Relaxed structures from a DFT study of Ir (Fm-3m); in tension along [210]

They can include metastable forms, forms that only their symmetry keeps from distorting, and reference structures, such as a clean host or a free molecule. Many lattices were held, and may come from another functional.

The crystal (Ir), relaxed in r2SCAN with its tensile strain held at 1% and its other strains free:
{"group": "C2/m", "cell": {"a": 3.843, "b": 3.831, "c": 2.718, "beta": 134.52}, "sites": [["Ir", "2a", 0, 0, 0]]}

The crystal (Ir), relaxed in r2SCAN with its tensile strain held at 2.5% and its other strains free:
{"group": "C2/m", "cell": {"a": 3.844, "b": 3.813, "c": 2.717, "beta": 133.81}, "sites": [["Ir", "2a", 0, 0, 0]]}

The crystal (Ir), relaxed in r2SCAN with its tensile strain held at 5% and its other strains free:
{"group": "C2/m", "cell": {"a": 3.852, "b": 3.784, "c": 2.715, "beta": 132.65}, "sites": [["Ir", "2a", 0, 0, 0]]}

The crystal (Ir), relaxed in r2SCAN with its tensile strain held at 7.5% and its other strains free:
{"group": "C2/m", "cell": {"a": 3.868, "b": 3.751, "c": 2.712, "beta": 131.54}, "sites": [["Ir", "2a", 0, 0, 0]]}

The crystal (Ir), relaxed in r2SCAN with its tensile strain held at 12.5% and its other strains free:
{"group": "C2/m", "cell": {"a": 3.94, "b": 3.652, "c": 2.69, "beta": 129.56}, "sites": [["Ir", "2a", 0, 0, 0]]}

The crystal (Ir), relaxed in r2SCAN with its tensile strain held at 8.75% and its other strains free:
{"group": "C2/m", "cell": {"a": 3.88, "b": 3.731, "c": 2.708, "beta": 131.01}, "sites": [["Ir", "2a", 0, 0, 0]]}

The crystal (Ir), relaxed in r2SCAN with its tensile strain held at 11.25% and its other strains free:
{"group": "C2/m", "cell": {"a": 3.917, "b": 3.681, "c": 2.696, "beta": 130.02}, "sites": [["Ir", "2a", 0, 0, 0]]}

The crystal (Ir), relaxed in r2SCAN with its tensile strain held at 10% and its other strains free:
{"group": "C2/m", "cell": {"a": 3.897, "b": 3.708, "c": 2.703, "beta": 130.5}, "sites": [["Ir", "2a", 0, 0, 0]]}

The crystal (Ir), relaxed in PBEsol with its tensile strain held at 1% and its other strains free:
{"group": "C2/m", "cell": {"a": 3.829, "b": 3.817, "c": 2.708, "beta": 134.52}, "sites": [["Ir", "2a", 0, 0, 0]]}

The crystal (Ir), relaxed in PBEsol with its tensile strain held at 2.5% and its other strains free:
{"group": "C2/m", "cell": {"a": 3.83, "b": 3.799, "c": 2.708, "beta": 133.81}, "sites": [["Ir", "2a", 0, 0, 0]]}

The crystal (Ir), relaxed in PBEsol with its tensile strain held at 5% and its other strains free:
{"group": "C2/m", "cell": {"a": 3.838, "b": 3.769, "c": 2.706, "beta": 132.65}, "sites": [["Ir", "2a", 0, 0, 0]]}

The crystal (Ir), relaxed in PBEsol with its tensile strain held at 7.5% and its other strains free:
{"group": "C2/m", "cell": {"a": 3.852, "b": 3.736, "c": 2.703, "beta": 131.54}, "sites": [["Ir", "2a", 0, 0, 0]]}

The crystal (Ir), relaxed in PBEsol with its tensile strain held at 12.5% and its other strains free:
{"group": "C2/m", "cell": {"a": 3.919, "b": 3.638, "c": 2.683, "beta": 129.52}, "sites": [["Ir", "2a", 0, 0, 0]]}

The crystal (Ir), relaxed in PBEsol with its tensile strain held at 8.75% and its other strains free:
{"group": "C2/m", "cell": {"a": 3.864, "b": 3.716, "c": 2.7, "beta": 131.0}, "sites": [["Ir", "2a", 0, 0, 0]]}

The crystal (Ir), relaxed in PBEsol with its tensile strain held at 11.25% and its other strains free:
{"group": "C2/m", "cell": {"a": 3.897, "b": 3.668, "c": 2.69, "beta": 130.0}, "sites": [["Ir", "2a", 0, 0, 0]]}

The crystal (Ir), relaxed in PBEsol with its tensile strain held at 10% and its other strains free:
{"group": "C2/m", "cell": {"a": 3.879, "b": 3.694, "c": 2.696, "beta": 130.49}, "sites": [["Ir", "2a", 0, 0, 0]]}

The crystal (Ir), relaxed in RPBE with its tensile strain held at 1% and its other strains free:
{"group": "C2/m", "cell": {"a": 3.885, "b": 3.873, "c": 2.747, "beta": 134.52}, "sites": [["Ir", "2a", 0, 0, 0]]}

The crystal (Ir), relaxed in RPBE with its tensile strain held at 2.5% and its other strains free:
{"group": "C2/m", "cell": {"a": 3.886, "b": 3.855, "c": 2.747, "beta": 133.81}, "sites": [["Ir", "2a", 0, 0, 0]]}

The crystal (Ir), relaxed in RPBE with its tensile strain held at 5% and its other strains free:
{"group": "C2/m", "cell": {"a": 3.894, "b": 3.826, "c": 2.745, "beta": 132.66}, "sites": [["Ir", "2a", 0, 0, 0]]}

The crystal (Ir), relaxed in RPBE with its tensile strain held at 7.5% and its other strains free:
{"group": "C2/m", "cell": {"a": 3.91, "b": 3.793, "c": 2.742, "beta": 131.55}, "sites": [["Ir", "2a", 0, 0, 0]]}

The crystal (Ir), relaxed in RPBE with its tensile strain held at 12.5% and its other strains free:
{"group": "C2/m", "cell": {"a": 3.981, "b": 3.693, "c": 2.721, "beta": 129.56}, "sites": [["Ir", "2a", 0, 0, 0]]}

The crystal (Ir), relaxed in RPBE with its tensile strain held at 8.75% and its other strains free:
{"group": "C2/m", "cell": {"a": 3.923, "b": 3.773, "c": 2.738, "beta": 131.02}, "sites": [["Ir", "2a", 0, 0, 0]]}

The crystal (Ir), relaxed in RPBE with its tensile strain held at 11.25% and its other strains free:
{"group": "C2/m", "cell": {"a": 3.959, "b": 3.724, "c": 2.728, "beta": 130.02}, "sites": [["Ir", "2a", 0, 0, 0]]}

The crystal (Ir), relaxed in RPBE with its tensile strain held at 10% and its other strains free:
{"group": "C2/m", "cell": {"a": 3.939, "b": 3.751, "c": 2.734, "beta": 130.51}, "sites": [["Ir", "2a", 0, 0, 0]]}
